Relaxed crystal structures

Dy6SbO12 (R-3), relaxed in r2SCAN:
{"group": "R-3", "cell": {"a": 9.799, "c": 9.281}, "sites": [["Dy", "18f", 0.0506, 0.2597, 0.6497], ["Sb", "3a", 0, 0, 0], ["O", "18f", 0.04, 0.2254, 0.3998], ["O", "18f", 0.042, 0.1931, 0.8896]]}

DyTiNbO6 (P21/c), relaxed in r2SCAN:
{"group": "P2_1/n", "cell": {"a": 5.566, "b": 5.184, "c": 14.619, "beta": 90.44}, "sites": [["Dy", "4e", 0.2348, 0.7533, -0.0011], ["Nb", "4e", 0.3253, 0.3156, 0.1672], ["Ti", "4e", 0.6945, 0.8208, 0.1669], ["O", "4e", 0.0937, 0.4161, 0.0847], ["O", "4e", 0.9147, 0.9177, 0.0875], ["O", "4e", 0.443, 0.0355, 0.0911], ["O", "4e", 0.5682, 0.5372, 0.0936], ["O", "4e", 0.1365, 0.1464, 0.259], ["O", "4e", 0.8634, 0.6464, 0.2595]]}

DyTaON2 (Pna21), relaxed in r2SCAN:
{"group": "Pna2_1", "cell": {"a": 5.682, "b": 5.48, "c": 7.902}, "sites": [["Dy", "4a", 0.0561, 0.996, 0.25], ["Ta", "4a", 0.0111, 0.5145, 0.0055], ["N", "4a", 0.4659, 0.098, 0.2432], ["N", "4a", 0.3077, 0.6921, 0.044], ["O", "4a", 0.6906, 0.3067, 0.9396]]}

DyTiO2N (Pna21), relaxed in MS2:
{"group": "Pna2_1", "cell": {"a": 5.551, "b": 5.357, "c": 7.61}, "sites": [["Dy", "4a", 0.059, 0.9813, 0.25], ["Ti", "4a", 0.0075, 0.5177, 0.0012], ["O", "4a", 0.4652, 0.1099, 0.2421], ["N", "4a", 0.2939, 0.7048, 0.0493], ["O", "4a", 0.7002, 0.2936, 0.9342]]}

Dy2Ti2O7 (P21), relaxed in r2SCAN:
{"group": "P2_1", "cell": {"a": 7.468, "b": 5.308, "c": 13.072, "beta": 98.35}, "sites": [["Dy", "2a", 0.1419, 0, 0.0635], ["Dy", "2a", 0.234, 0.4114, 0.4242], ["Dy", "2a", 0.2849, 0.8876, 0.6322], ["Dy", "2a", 0.3544, 0.4221, 0.886], ["Ti", "2a", 0.0304, 0.4086, 0.6226], ["Ti", "2a", 0.0709, 0.9258, 0.8208], ["Ti", "2a", 0.4102, 0.4365, 0.1725], ["Ti", "2a", 0.4693, 0.9081, 0.3733], ["O", "2a", 0.0093, 0.075, 0.6792], ["O", "2a", 0.0582, 0.6794, 0.5248], ["O", "2a", 0.0738, 0.2039, 0.9074], ["O", "2a", 0.1277, 0.5952, 0.7326], ["O", "2a", 0.1394, 0.709, 0.9309], ["O", "2a", 0.1721, 0.3155, 0.1851], ["O", "2a", 0.2215, 0.988, 0.3842], ["O", "2a", 0.2727, 0.2946, 0.5915], ["O", "2a", 0.3267, 0.0192, 0.8048], ["O", "2a", 0.3658, 0.7369, 0.117], ["O", "2a", 0.4129, 0.2312, 0.0534], ["O", "2a", 0.4224, 0.5727, 0.3222], ["O", "2a", 0.4553, 0.6764, 0.5269], ["O", "2a", 0.4869, 0.5959, 0.7358]]}

CaDyTiNbO4N2 (Pc), relaxed in MS2:
{"group": "Pn", "cell": {"a": 5.444, "b": 5.602, "c": 7.714, "beta": 90.3}, "sites": [["Dy", "2a", 0.983, 0.8104, 0.25], ["Ca", "2a", 0.5149, 0.295, 0.2483], ["Ti", "2a", 0.5104, 0.7501, -0.0027], ["Nb", "2a", 0.9804, 0.2621, 0.0005], ["O", "2a", 0.1012, 0.2158, 0.2423], ["O", "2a", 0.394, 0.7217, 0.2363], ["O", "2a", 0.3079, 0.4511, 0.9324], ["O", "2a", 0.2289, 0.9627, 0.9349], ["N", "2a", 0.7195, 0.0348, 0.0375], ["N", "2a", 0.8021, 0.5489, 0.0471]]}

CaDyTiTaO4N2 (Pc), relaxed in r2SCAN:
{"group": "Pn", "cell": {"a": 5.454, "b": 5.619, "c": 7.715, "beta": 90.16}, "sites": [["Dy", "2a", 0.984, 0.8098, 0.25], ["Ca", "2a", 0.5153, 0.2946, 0.2489], ["Ti", "2a", 0.521, 0.7569, 0.0004], ["Ta", "2a", 0.9874, 0.2627, -0.0011], ["O", "2a", 0.0964, 0.2178, 0.2425], ["O", "2a", 0.3941, 0.722, 0.2401], ["O", "2a", 0.3002, 0.4464, 0.9353], ["O", "2a", 0.2207, 0.963, 0.9385], ["N", "2a", 0.7162, 0.0328, 0.0393], ["N", "2a", 0.7985, 0.5474, 0.0473]]}

Ca2Dy2Ti2TaNbO8N4 (P1), relaxed in r2SCAN:
{"group": "P1", "cell": {"a": 5.453, "b": 5.628, "c": 7.72, "alpha": 90.02, "beta": 90.17, "gamma": 89.68}, "sites": [["Dy", "1a", 0.984, 0.81, 0.25], ["Dy", "1a", 0.4839, 0.1881, 0.7501], ["Ca", "1a", 0.514, 0.2973, 0.2475], ["Ca", "1a", 0.0139, 0.7051, 0.7495], ["Ti", "1a", 0.5206, 0.7592, 0.0018], ["Ti", "1a", 0.0107, 0.2379, 0.5005], ["Ta", "1a", 0.9881, 0.2635, 1.0001], ["Nb", "1a", 0.4824, 0.7301, 0.5023], ["O", "1a", 0.0981, 0.2181, 0.2428], ["O", "1a", 0.5975, 0.7845, 0.7442], ["O", "1a", 0.3934, 0.7224, 0.239], ["O", "1a", 0.8944, 0.2791, 0.7406], ["O", "1a", 0.3003, 0.4451, 0.9355], ["O", "1a", 0.2205, 0.963, 0.9379], ["O", "1a", 0.8042, 0.5579, 0.4367], ["O", "1a", 0.7251, 0.0479, 0.4393], ["N", "1a", 0.7164, 0.0342, 0.0399], ["N", "1a", 0.7991, 0.5483, 0.0479], ["N", "1a", 0.2165, 0.9686, 0.5397], ["N", "1a", 0.2998, 0.4555, 0.5484]]}

CaDyTiNbO4N2 (P21), relaxed in MS2:
{"group": "P2_1", "cell": {"a": 5.448, "b": 5.611, "c": 7.702, "beta": 90.22}, "sites": [["Dy", "2a", 0.7395, 0.812, 0.002], ["Ca", "2a", 0.7657, 0.7095, 0.4996], ["Ti", "2a", 0.2549, 0.767, 0.7524], ["Nb", "2a", 0.7314, 0.2665, 0.7522], ["O", "2a", 0.8616, 0.2099, 1.0019], ["O", "2a", 0.6679, 0.2714, 0.4972], ["O", "2a", 0.0534, 0.4422, 0.711], ["O", "2a", 0.959, 0.9414, 0.7088], ["N", "2a", 0.4594, 0.0367, 0.8077], ["N", "2a", 0.5436, 0.5393, 0.8092]]}

CaDyTiNbO4N2 (P21), relaxed in r2SCAN:
{"group": "P2_1", "cell": {"a": 5.463, "b": 5.635, "c": 7.712, "beta": 90.17}, "sites": [["Dy", "2a", 0.7424, 0.812, 0.0018], ["Ca", "2a", 0.7654, 0.7099, 0.5], ["Ti", "2a", 0.2572, 0.7707, 0.7527], ["Nb", "2a", 0.7318, 0.2679, 0.7513], ["O", "2a", 0.8581, 0.2088, 0.0019], ["O", "2a", 0.6679, 0.2698, 0.4971], ["O", "2a", 0.0529, 0.4359, 0.7122], ["O", "2a", 0.9577, 0.9359, 0.7105], ["N", "2a", 0.4576, 0.0351, 0.8067], ["N", "2a", 0.5448, 0.5374, 0.8074]]}

CaDyTiNbO4N2 (Pc), relaxed in r2SCAN:
{"group": "Pn", "cell": {"a": 5.452, "b": 5.615, "c": 7.732, "beta": 90.28}, "sites": [["Dy", "2a", 0.984, 0.811, 0.25], ["Ca", "2a", 0.5146, 0.2955, 0.2481], ["Ti", "2a", 0.5108, 0.7535, -0.0015], ["Nb", "2a", 0.9813, 0.2645, 0.0011], ["O", "2a", 0.101, 0.2165, 0.242], ["O", "2a", 0.396, 0.7215, 0.2365], ["O", "2a", 0.3069, 0.4495, 0.9336], ["O", "2a", 0.2278, 0.9591, 0.9357], ["N", "2a", 0.7189, 0.0347, 0.037], ["N", "2a", 0.8014, 0.5473, 0.0464]]}

CaDyTiNbO4N2 (Pm), relaxed in r2SCAN:
{"group": "Pm", "cell": {"a": 5.467, "b": 7.724, "c": 5.63, "beta": 90.97}, "sites": [["Dy", "1a", 0.742, 0, 0.812], ["Dy", "1a", 0.2593, 0, 0.3197], ["Ca", "1b", 0.7543, 0.5, 0.7224], ["Ca", "1b", 0.2307, 0.5, 0.2052], ["Ti", "2c", 0.2523, 0.7489, 0.7686], ["Nb", "2c", 0.7309, 0.7545, 0.2713], ["O", "1a", 0.8645, 0, 0.2093], ["O", "1a", 0.146, 0, 0.7148], ["O", "1b", 0.6723, 0.5, 0.2769], ["O", "1b", 0.3318, 0.5, 0.7719], ["O", "2c", 0.061, 0.7148, 0.4396], ["O", "2c", 0.9622, 0.7085, 0.9399], ["N", "2c", 0.4625, 0.8057, 0.0384], ["N", "2c", 0.5501, 0.8073, 0.5412]]}
